Relaxed structures from a DFT study of SiH2F2 adsorbed on Si-terminated tetragonal WSi2(112)

They can include metastable forms and reference structures, such as a clean host or a free molecule. Learned potentials proposed many of the starting structures, and made any amorphous part.

A slab (F2H2Si61W24), relaxed in rev-vdW-DF2 with the first 48 atoms held:
89
Lattice="12.8777 0 0 -3.2607 9.6582 0 0 0 25" pbc="T T F"
Si 3.079 3.092 6
Si 9.518 3.092 6
Si -0.154 6.311 6
Si 6.285 6.311 6
Si 3.051 9.531 6
Si 9.49 9.531 6
Si 5.51 2.3 6.67
Si 11.949 2.3 6.67
Si 2.276 5.519 6.67
Si 8.715 5.519 6.67
Si -0.957 8.739 6.67
Si 5.482 8.739 6.67
W 1.479 1.485 7.322
W 7.918 1.485 7.322
W 4.685 4.705 7.322
W 11.124 4.705 7.322
W 1.451 7.924 7.322
W 7.89 7.924 7.322
Si 3.887 0.671 7.973
Si 10.326 0.671 7.973
Si 0.654 3.89 7.973
Si 7.093 3.89 7.973
Si 3.86 7.109 7.973
Si 10.299 7.109 7.973
Si 3.085 3.098 8.643
Si 9.524 3.098 8.643
Si -0.148 6.317 8.643
Si 6.29 6.317 8.643
Si 3.057 9.537 8.643
Si 9.496 9.537 8.643
W 5.493 2.283 9.294
W 11.932 2.283 9.294
W 2.26 5.503 9.294
W 8.699 5.503 9.294
W -0.973 8.722 9.294
W 5.465 8.722 9.294
Si 1.462 1.468 9.946
Si 7.901 1.468 9.946
Si 4.668 4.688 9.946
Si 11.107 4.688 9.946
Si 1.435 7.907 9.946
Si 7.874 7.907 9.946
Si 3.893 0.676 10.616
Si 10.332 0.676 10.616
Si 0.66 3.896 10.616
Si 7.099 3.896 10.616
Si 3.866 7.115 10.616
Si 10.304 7.115 10.616
W 3.077 3.09 11.271
W 9.516 3.09 11.271
W -0.157 6.309 11.272
W 6.283 6.308 11.272
W 3.05 9.529 11.27
W 9.488 9.528 11.271
Si 5.505 2.298 11.883
Si 11.943 2.299 11.881
Si 2.269 5.521 11.875
Si 8.71 5.518 11.882
Si -0.961 8.737 11.883
Si 5.477 8.739 11.877
Si 1.464 1.455 12.761
Si 7.905 1.458 12.761
Si 4.673 4.673 12.757
Si 11.11 4.675 12.764
Si 1.436 7.896 12.766
Si 7.878 7.893 12.761
W 3.918 0.705 13.176
W 10.356 0.704 13.178
W 0.684 3.923 13.177
W 7.123 3.923 13.179
W 3.89 7.143 13.174
W 10.329 7.143 13.178
Si 3.087 3.046 13.888
Si 9.527 3.052 13.887
Si -0.146 6.271 13.891
Si 6.291 6.269 13.89
Si 3.062 9.492 13.882
Si 9.498 9.491 13.887
Si -0.729 2.217 14.385
Si 5.706 2.214 14.393
Si 2.489 5.424 14.367
Si 8.912 5.438 14.387
Si -0.767 8.662 14.392
Si 5.685 8.65 14.377
H 1.839 8.498 16.437
F 4.083 7.913 17.401
F 2.072 6.297 17.617
Si 2.495 7.842 17.593
H 2.167 8.427 18.913

A slab (F2H2Si61W24), relaxed in rev-vdW-DF2 with the first 48 atoms held:
89
Lattice="12.8777 0 0 -3.2607 9.6582 0 0 0 25" pbc="T T F"
Si 3.079 3.092 6
Si 9.518 3.092 6
Si -0.154 6.311 6
Si 6.285 6.311 6
Si 3.051 9.531 6
Si 9.49 9.531 6
Si 5.51 2.3 6.67
Si 11.949 2.3 6.67
Si 2.276 5.519 6.67
Si 8.715 5.519 6.67
Si -0.957 8.739 6.67
Si 5.482 8.739 6.67
W 1.479 1.485 7.322
W 7.918 1.485 7.322
W 4.685 4.705 7.322
W 11.124 4.705 7.322
W 1.451 7.924 7.322
W 7.89 7.924 7.322
Si 3.887 0.671 7.973
Si 10.326 0.671 7.973
Si 0.654 3.89 7.973
Si 7.093 3.89 7.973
Si 3.86 7.109 7.973
Si 10.299 7.109 7.973
Si 3.085 3.098 8.643
Si 9.524 3.098 8.643
Si -0.148 6.317 8.643
Si 6.29 6.317 8.643
Si 3.057 9.537 8.643
Si 9.496 9.537 8.643
W 5.493 2.283 9.294
W 11.932 2.283 9.294
W 2.26 5.503 9.294
W 8.699 5.503 9.294
W -0.973 8.722 9.294
W 5.465 8.722 9.294
Si 1.462 1.468 9.946
Si 7.901 1.468 9.946
Si 4.668 4.688 9.946
Si 11.107 4.688 9.946
Si 1.435 7.907 9.946
Si 7.874 7.907 9.946
Si 3.893 0.676 10.616
Si 10.332 0.676 10.616
Si 0.66 3.896 10.616
Si 7.099 3.896 10.616
Si 3.866 7.115 10.616
Si 10.304 7.115 10.616
W 3.077 3.09 11.272
W 9.516 3.089 11.273
W -0.157 6.309 11.271
W 6.283 6.309 11.271
W 3.05 9.528 11.27
W 9.488 9.528 11.271
Si 5.503 2.3 11.88
Si 11.944 2.298 11.881
Si 2.272 5.518 11.882
Si 8.71 5.519 11.877
Si -0.962 8.738 11.88
Si 5.477 8.738 11.882
Si 1.466 1.456 12.764
Si 7.904 1.455 12.759
Si 4.671 4.675 12.765
Si 11.111 4.674 12.761
Si 1.437 7.894 12.762
Si 7.877 7.896 12.761
W 3.918 0.703 13.177
W 10.356 0.703 13.179
W 0.684 3.923 13.178
W 7.123 3.923 13.171
W 3.891 7.143 13.176
W 10.329 7.143 13.178
Si 9.523 3.049 13.891
Si 3.089 3.053 13.89
Si -0.146 6.271 13.887
Si 6.296 6.271 13.884
Si 3.06 9.486 13.887
Si 9.499 9.491 13.887
Si -0.733 2.218 14.386
Si 5.72 2.205 14.379
Si 2.467 5.443 14.389
Si 8.914 5.433 14.376
Si -0.76 8.656 14.385
Si 5.679 8.653 14.389
H 5.103 5.123 16.436
F 7.396 4.557 17.29
Si 5.817 4.375 17.5
H 5.513 2.927 17.572
F 5.45 5.039 18.907

A slab (F2H2Si61W24), relaxed in rev-vdW-DF2 with the first 48 atoms held:
89
Lattice="12.8777 0 0 -3.2607 9.6582 0 0 0 25" pbc="T T F"
Si 3.079 3.092 6
Si 9.518 3.092 6
Si -0.154 6.311 6
Si 6.285 6.311 6
Si 3.051 9.531 6
Si 9.49 9.531 6
Si 5.51 2.3 6.67
Si 11.949 2.3 6.67
Si 2.276 5.519 6.67
Si 8.715 5.519 6.67
Si -0.957 8.739 6.67
Si 5.482 8.739 6.67
W 1.479 1.485 7.322
W 7.918 1.485 7.322
W 4.685 4.705 7.322
W 11.124 4.705 7.322
W 1.451 7.924 7.322
W 7.89 7.924 7.322
Si 3.887 0.671 7.973
Si 10.326 0.671 7.973
Si 0.654 3.89 7.973
Si 7.093 3.89 7.973
Si 3.86 7.109 7.973
Si 10.299 7.109 7.973
Si 3.085 3.098 8.643
Si 9.524 3.098 8.643
Si -0.148 6.317 8.643
Si 6.29 6.317 8.643
Si 3.057 9.537 8.643
Si 9.496 9.537 8.643
W 5.493 2.283 9.294
W 11.932 2.283 9.294
W 2.26 5.503 9.294
W 8.699 5.503 9.294
W -0.973 8.722 9.294
W 5.465 8.722 9.294
Si 1.462 1.468 9.946
Si 7.901 1.468 9.946
Si 4.668 4.688 9.946
Si 11.107 4.688 9.946
Si 1.435 7.907 9.946
Si 7.874 7.907 9.946
Si 3.893 0.676 10.616
Si 10.332 0.676 10.616
Si 0.66 3.896 10.616
Si 7.099 3.896 10.616
Si 3.866 7.115 10.616
Si 10.304 7.115 10.616
W 3.077 3.089 11.268
W 9.516 3.09 11.27
W -0.156 6.309 11.27
W 6.282 6.309 11.267
W 3.05 9.528 11.27
W 9.489 9.529 11.27
Si 5.505 2.299 11.88
Si 11.943 2.299 11.881
Si 2.272 5.518 11.879
Si 8.711 5.518 11.88
Si -0.962 8.738 11.882
Si 5.477 8.738 11.883
Si 1.465 1.457 12.765
Si 7.903 1.456 12.766
Si 4.669 4.675 12.769
Si 11.108 4.676 12.766
Si 1.437 7.896 12.763
Si 7.875 7.897 12.765
W 3.918 0.704 13.178
W 10.356 0.703 13.177
W 0.684 3.923 13.177
W 7.123 3.924 13.176
W 3.891 7.141 13.177
W 10.328 7.142 13.177
Si 3.088 3.058 13.884
Si 9.526 3.058 13.885
Si -0.147 6.276 13.884
Si 6.295 6.276 13.88
Si 3.061 9.495 13.886
Si 9.499 9.495 13.885
Si -0.748 2.228 14.388
Si 5.689 2.233 14.388
Si 2.451 5.452 14.381
Si 8.886 5.456 14.387
Si -0.774 8.667 14.389
Si 5.667 8.665 14.394
F 4.2 4.361 17.199
F 6.243 5.948 17.155
H 3.92 6.845 17.406
Si 4.796 5.72 17.801
H 4.969 5.535 19.26

A slab (F2H2Si61W24), relaxed in rev-vdW-DF2 with the first 48 atoms held:
89
Lattice="12.8777 0 0 -3.2607 9.6582 0 0 0 25" pbc="T T F"
Si 3.079 3.092 6
Si 9.518 3.092 6
Si -0.154 6.311 6
Si 6.285 6.311 6
Si 3.051 9.531 6
Si 9.49 9.531 6
Si 5.51 2.3 6.67
Si 11.949 2.3 6.67
Si 2.276 5.519 6.67
Si 8.715 5.519 6.67
Si -0.957 8.739 6.67
Si 5.482 8.739 6.67
W 1.479 1.485 7.322
W 7.918 1.485 7.322
W 4.685 4.705 7.322
W 11.124 4.705 7.322
W 1.451 7.924 7.322
W 7.89 7.924 7.322
Si 3.887 0.671 7.973
Si 10.326 0.671 7.973
Si 0.654 3.89 7.973
Si 7.093 3.89 7.973
Si 3.86 7.109 7.973
Si 10.299 7.109 7.973
Si 3.085 3.098 8.643
Si 9.524 3.098 8.643
Si -0.148 6.317 8.643
Si 6.29 6.317 8.643
Si 3.057 9.537 8.643
Si 9.496 9.537 8.643
W 5.493 2.283 9.294
W 11.932 2.283 9.294
W 2.26 5.503 9.294
W 8.699 5.503 9.294
W -0.973 8.722 9.294
W 5.465 8.722 9.294
Si 1.462 1.468 9.946
Si 7.901 1.468 9.946
Si 4.668 4.688 9.946
Si 11.107 4.688 9.946
Si 1.435 7.907 9.946
Si 7.874 7.907 9.946
Si 3.893 0.676 10.616
Si 10.332 0.676 10.616
Si 0.66 3.896 10.616
Si 7.099 3.896 10.616
Si 3.866 7.115 10.616
Si 10.304 7.115 10.616
W 3.077 3.09 11.272
W 9.516 3.089 11.272
W -0.157 6.309 11.271
W 6.283 6.31 11.27
W 3.049 9.528 11.27
W 9.488 9.528 11.271
Si 5.503 2.3 11.88
Si 11.944 2.299 11.881
Si 2.272 5.518 11.882
Si 8.71 5.519 11.877
Si -0.962 8.738 11.88
Si 5.477 8.738 11.882
Si 1.465 1.456 12.764
Si 7.904 1.455 12.759
Si 4.671 4.675 12.765
Si 11.111 4.674 12.761
Si 1.437 7.894 12.762
Si 7.877 7.896 12.76
W 3.917 0.703 13.177
W 10.356 0.703 13.179
W 0.684 3.923 13.178
W 7.123 3.923 13.172
W 3.89 7.144 13.176
W 10.329 7.143 13.178
Si 9.524 3.05 13.891
Si 3.088 3.053 13.89
Si -0.147 6.272 13.887
Si 6.295 6.271 13.884
Si 3.06 9.487 13.886
Si 9.499 9.491 13.887
Si -0.732 2.218 14.386
Si 5.72 2.206 14.38
Si 2.465 5.445 14.389
Si 8.915 5.433 14.376
Si -0.76 8.657 14.385
Si 5.68 8.652 14.39
H 5.082 5.156 16.427
F 7.375 4.627 17.306
Si 5.797 4.424 17.501
H 5.511 2.973 17.578
F 5.407 5.091 18.901

A slab (F2H2Si61W24), relaxed in rev-vdW-DF2 with the first 48 atoms held:
89
Lattice="12.8777 0 0 -3.2607 9.6582 0 0 0 25" pbc="T T F"
Si 3.079 3.092 6
Si 9.518 3.092 6
Si -0.154 6.311 6
Si 6.285 6.311 6
Si 3.051 9.531 6
Si 9.49 9.531 6
Si 5.51 2.3 6.67
Si 11.949 2.3 6.67
Si 2.276 5.519 6.67
Si 8.715 5.519 6.67
Si -0.957 8.739 6.67
Si 5.482 8.739 6.67
W 1.479 1.485 7.322
W 7.918 1.485 7.322
W 4.685 4.705 7.322
W 11.124 4.705 7.322
W 1.451 7.924 7.322
W 7.89 7.924 7.322
Si 3.887 0.671 7.973
Si 10.326 0.671 7.973
Si 0.654 3.89 7.973
Si 7.093 3.89 7.973
Si 3.86 7.109 7.973
Si 10.299 7.109 7.973
Si 3.085 3.098 8.643
Si 9.524 3.098 8.643
Si -0.148 6.317 8.643
Si 6.29 6.317 8.643
Si 3.057 9.537 8.643
Si 9.496 9.537 8.643
W 5.493 2.283 9.294
W 11.932 2.283 9.294
W 2.26 5.503 9.294
W 8.699 5.503 9.294
W -0.973 8.722 9.294
W 5.465 8.722 9.294
Si 1.462 1.468 9.946
Si 7.901 1.468 9.946
Si 4.668 4.688 9.946
Si 11.107 4.688 9.946
Si 1.435 7.907 9.946
Si 7.874 7.907 9.946
Si 3.893 0.676 10.616
Si 10.332 0.676 10.616
Si 0.66 3.896 10.616
Si 7.099 3.896 10.616
Si 3.866 7.115 10.616
Si 10.304 7.115 10.616
W 3.078 3.09 11.271
W 9.516 3.09 11.27
W -0.157 6.31 11.271
W 6.282 6.309 11.271
W 3.05 9.528 11.27
W 9.488 9.528 11.272
Si 5.505 2.298 11.882
Si 11.944 2.298 11.881
Si 2.271 5.52 11.877
Si 8.71 5.519 11.881
Si -0.962 8.738 11.882
Si 5.477 8.738 11.88
Si 1.464 1.457 12.766
Si 7.903 1.456 12.765
Si 4.673 4.676 12.759
Si 11.108 4.676 12.762
Si 1.436 7.896 12.765
Si 7.876 7.895 12.765
W 3.919 0.703 13.175
W 10.356 0.703 13.177
W 0.683 3.923 13.172
W 7.123 3.923 13.178
W 3.89 7.142 13.177
W 10.328 7.142 13.178
Si 3.087 3.054 13.885
Si 9.525 3.056 13.886
Si -0.147 6.272 13.89
Si 6.293 6.274 13.886
Si 3.06 9.493 13.886
Si 9.499 9.497 13.889
Si 5.695 2.224 14.389
Si 12.118 2.239 14.386
Si 2.463 5.442 14.376
Si 8.9 5.447 14.388
Si -0.767 8.662 14.389
Si 5.672 8.662 14.386
H 1.957 1.818 16.428
F 1.514 4.126 17.309
Si 1.29 2.553 17.53
H -0.162 2.3 17.68
F 2.016 2.162 18.9
